Relaxed structures: Ra2ScWO6

One point defect at a time was put into Ra2ScWO6: W-on-Sc antisite; Ra vacancy. The perfect cell has 40 atoms. Its lattice was held, and the atoms relaxed.

Ra2ScWO6 (Fm-3m), relaxed in r2SCAN:
{"group": "Fm-3m", "cell": {"a": 8.284}, "sites": [["O", "24e", 0, 0, 0.2609], ["Ra", "8c", 0.25, 0.25, 0.25], ["Sc", "4a", 0, 0, 0], ["W", "4b", 0, 0, 0.5]]}

Ra2ScWO6 (Fm-3m), relaxed in PBEsol:
{"group": "Fm-3m", "cell": {"a": 8.228}, "sites": [["O", "24e", 0, 0, 0.26], ["Ra", "8c", 0.25, 0.25, 0.25], ["Sc", "4a", 0, 0, 0], ["W", "4b", 0, 0, 0.5]]}

Ra2ScWO6 (Fm-3m), relaxed in r2SCAN+SOC:
{"group": "Fm-3m", "cell": {"a": 8.282}, "sites": [["O", "24e", 0, 0, 0.2608], ["Ra", "8c", 0.25, 0.25, 0.25], ["Sc", "4a", 0, 0, 0], ["W", "4b", 0, 0, 0.5]]}

A neutral W-on-Sc antisite in Ra2ScWO6 (Fm-3m), 40-atom cell, relaxed in r2SCAN:
{"group": "Pm-3m", "cell": {"a": 8.284}, "sites": [["O", "6e", 0, 0, 0.2552], ["O", "6f", 0.2614, 0.5, 0.5], ["O", "12h", 0, 0.2402, 0.5], ["Ra", "8g", 0.2497, 0.2497, 0.2497], ["Sc", "3c", 0, 0.5, 0.5], ["W", "1a", 0, 0, 0], ["W", "1b", 0.5, 0.5, 0.5], ["W", "3d", 0, 0, 0.5]]}

A neutral W-on-Sc antisite in Ra2ScWO6 (Fm-3m), 40-atom cell, relaxed in PBEsol:
{"group": "Pm-3m", "cell": {"a": 8.228}, "sites": [["O", "6e", 0, 0, 0.2539], ["O", "6f", 0.2603, 0.5, 0.5], ["O", "12h", 0, 0.2409, 0.5], ["Ra", "8g", 0.2501, 0.2501, 0.2501], ["Sc", "3c", 0, 0.5, 0.5], ["W", "1a", 0, 0, 0], ["W", "1b", 0.5, 0.5, 0.5], ["W", "3d", 0, 0, 0.5]]}

A neutral W-on-Sc antisite in Ra2ScWO6 (Fm-3m), 40-atom cell, relaxed in r2SCAN+SOC:
{"group": "Pm-3m", "cell": {"a": 8.282}, "sites": [["O", "6e", 0, 0, 0.2549], ["O", "6f", 0.261, 0.5, 0.5], ["O", "12h", 0, 0.2401, 0.5], ["Ra", "8g", 0.2499, 0.2499, 0.2499], ["Sc", "3c", 0, 0.5, 0.5], ["W", "1a", 0, 0, 0], ["W", "1b", 0.5, 0.5, 0.5], ["W", "3d", 0, 0, 0.5]]}

A neutral Ra vacancy in Ra2ScWO6 (Fm-3m), 40-atom cell, relaxed in r2SCAN:
{"group": "P-43m", "cell": {"a": 8.284}, "sites": [["O", "12i", 0.0114, 0.2505, 0.2505], ["O", "12i", 0.2465, 0.2465, 0.4861], ["Ra", "1a", 0, 0, 0], ["Ra", "3c", 0, 0.5, 0.5], ["Ra", "3d", 0, 0, 0.5], ["Sc", "4e", 0.2537, 0.2537, 0.7463], ["W", "4e", 0.2534, 0.2534, 0.2534]]}

A neutral Ra vacancy in Ra2ScWO6 (Fm-3m), 40-atom cell, relaxed in PBEsol:
{"group": "P-43m", "cell": {"a": 8.228}, "sites": [["O", "12i", 0.0106, 0.2502, 0.2502], ["O", "12i", 0.2462, 0.2462, 0.4871], ["Ra", "1a", 0, 0, 0], ["Ra", "3c", 0, 0.5, 0.5], ["Ra", "3d", 0, 0, 0.5], ["Sc", "4e", 0.2533, 0.2533, 0.7467], ["W", "4e", 0.2531, 0.2531, 0.2531]]}

A neutral Ra vacancy in Ra2ScWO6 (Fm-3m), 40-atom cell, relaxed in r2SCAN+SOC:
{"group": "P-43m", "cell": {"a": 8.282}, "sites": [["O", "12i", 0.0115, 0.2504, 0.2504], ["O", "12i", 0.2465, 0.2465, 0.4862], ["Ra", "1a", 0, 0, 0], ["Ra", "3c", 0, 0.5, 0.5], ["Ra", "3d", 0, 0, 0.5], ["Sc", "4e", 0.2537, 0.2537, 0.7463], ["W", "4e", 0.2535, 0.2535, 0.2535]]}
